Crystal record: Cu4SnPbS4Se2 (Cm)

This crystal was modelled from Cu2GeS2Se (Imm2; itself a constructed crystal) by replacing 50% of the Ge by Pb in an ordered pattern, then replacing Ge by Sn.

How was it computed?
Structure relaxed by r2SCAN in our DFT code. Relaxed separately: PBEsol (VASP) and the machine-learned potential PET-MAD-S 1.6.

Computing times, on virtual CPUs of a shared Intel Xeon server
Method | k-points | One run
r2SCAN (our DFT code) | 6×6×5 | 2.7 min on 4 CPUs
r2SCAN (VASP) | 6×6×5 | not given
PBEsol (VASP) | 6×6×5 | not given
HSE06 (our DFT code) | 6×6×5 | 4.6 min on 8 CPUs
PET-MAD-S 1.6 | n/a | 1.1 s on 1 CPU
One run is the wall time to compute the 12-atom cell from scratch, at fixed geometry with those k-points, plus any analysis of its bands, orbitals and charges, which differs between methods.

The formation energy's elemental references include the S8 molecule. The density of states is a broadened average over interpolated bands, and can be 20% or more from the value at the Fermi level itself.

Where are the atoms?
The crystal is monoclinic (Cm). Its primitive cell in POSCAR format:
Cu4SnPbS4Se2
1.0
1.9767 5.9668 2.7428
-1.9767 5.9668 -2.7428
-3.9526 0 5.4851
S Cu Pb Sn Se
4 4 1 1 2
Direct
0.657 0.9611 0.8517
0.185 0.4686 0.3569
0.0389 0.343 0.8517
0.5314 0.815 0.3569
0.1798 0.1878 0.5008
0.679 0.6814 0.9968
0.3186 0.321 0.9968
0.8122 0.8202 0.5008
0.9675 0.0325 0.9636
0.4801 0.5199 0.4783
0.3966 0.6034 0.8795
0.8812 0.1188 0.3936

What does the calculation predict?
Formation energy (eV/atom): r2SCAN gives −0.368, PBEsol gives −0.282, PET-MAD-S 1.6 gives −0.366
Volume per atom (Å³): r2SCAN gives 21.56, PBEsol gives 21.03, PET-MAD-S 1.6 gives 21.57
Bulk modulus (GPa): PET-MAD-S 1.6 gives 64
Density of states within 0.4 eV of E_F (states/eV per atom): r2SCAN gives 0.37, PBEsol gives 0.38

It has no band gap in r2SCAN, and the states at the Fermi level are mainly S p and Cu d.

What is known of its stability?
At 0 K, PET-MAD-S 1.6 finds no imaginary vibration at the zone centre.